Relaxed structures: InAs/AlAs0.375Sb0.625 on In0.64Al0.36As(001)

Each layer is strained to the substrate's lattice, and an alloy is one quasirandom cell.

Bulk AlAs0.375Sb0.625, strained in its (001) plane (AlAs0.375Sb0.625), relaxed in r2SCAN+rVV10:
{"group": "Pm", "cell": {"a": 8.393, "b": 8.393, "c": 12.024, "beta": 90.0}, "sites": [["Al", "1a", 0.252, 0, 0.312], ["Al", "1a", 0.2638, 0, 0.8183], ["Al", "1a", 0.7347, 0, 0.8218], ["Al", "1a", 0.7499, 0, 0.3259], ["Al", "1b", 0.2502, 0.5, 0.8079], ["Al", "1b", 0.2626, 0.5, 0.304], ["Al", "1b", 0.7351, 0.5, 0.3177], ["Al", "1b", 0.7499, 0.5, 0.812], ["Al", "2c", 0.0015, 0.2349, 0.5546], ["Al", "2c", 0.0143, 0.2493, 0.0748], ["Al", "2c", 0.4876, 0.2366, 0.0655], ["Al", "2c", 0.4976, 0.2493, 0.5456], ["As", "1a", 0.0051, 0, 0.4312], ["As", "1a", 0.4953, 0, 0.9433], ["As", "1a", 0.4961, 0, 0.4323], ["As", "1b", 0.4938, 0.5, 0.4328], ["As", "2c", 0.2556, 0.2461, 0.1932], ["Sb", "1a", 0.003, 0, 0.9419], ["Sb", "1b", 0.0036, 0.5, 0.4331], ["Sb", "1b", 0.004, 0.5, 0.9426], ["Sb", "1b", 0.4963, 0.5, 0.9425], ["Sb", "2c", 0.254, 0.2449, 0.6826], ["Sb", "2c", 0.7453, 0.2452, 0.6827], ["Sb", "2c", 0.7465, 0.2459, 0.1913]]}

A superlattice of the two layers (24 Al, 35 As, 24 In and 13 Sb atoms), relaxed in r2SCAN:
96
Lattice="8.3934 0 0 0 8.3934 0 0 0 36.7939" pbc="T T T"
In 4.166 0.009 0.671
In 0.03 0.071 0.739
In 0.03 4.126 0.739
In 4.166 4.187 0.671
As 6.277 0.015 2.25
As 6.277 4.182 2.25
As 2.118 0.015 2.31
As 2.118 4.181 2.31
In 6.295 6.295 3.822
In 2.119 2.098 3.893
In 6.273 2.098 3.852
In 2.099 6.295 3.862
As 8.383 2.098 5.425
As 4.207 6.295 5.425
As 8.383 6.295 5.421
As 4.207 2.098 5.464
In 8.391 -0.001 7.004
In 4.199 4.207 7.018
In 8.391 4.197 7.004
In 4.199 8.383 7.018
As 2.095 4.199 8.589
As 6.299 4.199 8.586
As 2.095 8.391 8.589
As 6.299 8.391 8.586
In 2.098 2.098 10.17
In 6.296 2.098 10.157
In 2.098 6.295 10.173
In 6.296 6.295 10.16
As 4.207 2.098 11.742
As 8.385 2.098 11.743
As 4.206 6.295 11.743
As 8.385 6.295 11.739
In 4.216 0.001 13.321
In 4.216 4.196 13.321
In 8.376 4.2 13.316
In 8.376 8.39 13.316
As 2.096 4.202 14.858
As 6.3 4.202 14.93
As 2.096 8.388 14.858
As 6.3 8.388 14.93
In 2.083 2.098 16.409
In 2.104 6.295 16.429
In 6.31 2.098 16.508
In 6.297 6.295 16.528
As 4.147 2.098 18.026
As 0.051 2.098 18.076
As 0.054 6.295 18.077
As 4.151 6.295 18.075
Al 4.088 0.024 19.386
Al 0.119 4.198 19.42
Al 4.088 4.172 19.386
Al 0.119 8.392 19.42
As 2.12 0.016 20.89
Sb 6.284 0.017 20.865
As 2.12 4.181 20.89
Sb 6.284 4.18 20.865
Al 2.177 6.295 22.247
Al 2.111 2.098 22.31
Al 6.189 6.295 22.41
Al 6.293 2.098 22.47
As 0.038 2.098 23.761
As 4.163 2.098 23.765
Sb 0.027 6.295 23.826
As 4.143 6.295 23.776
Al 4.177 0.007 25.145
Al 4.177 4.19 25.145
Al 0.012 0.137 25.267
Al 0.012 4.06 25.267
Sb 2.136 0.046 26.808
Sb 6.252 0.043 26.807
Sb 2.136 4.151 26.808
Sb 6.252 4.154 26.807
Al 2.101 6.295 28.323
Al 6.296 6.295 28.367
Al 2.215 2.098 28.452
Al 6.163 2.098 28.489
Sb 0.022 2.098 29.944
Sb 4.169 6.295 29.946
As 4.158 2.098 29.958
Sb 0.033 6.295 29.95
Al 4.098 0.113 31.435
Al 4.098 4.083 31.435
Al 0.118 0.006 31.55
Al 0.118 4.191 31.55
As 2.149 0.038 32.973
Sb 6.265 0.04 32.967
As 2.149 4.159 32.973
Sb 6.265 4.157 32.967
Al 2.217 6.295 34.306
Al 2.112 2.098 34.426
Al 6.147 6.295 34.486
Al 6.305 2.098 34.607
Sb 0.033 6.295 35.816
As 0.055 2.098 35.861
As 4.162 2.098 35.861
As 4.132 6.295 35.869
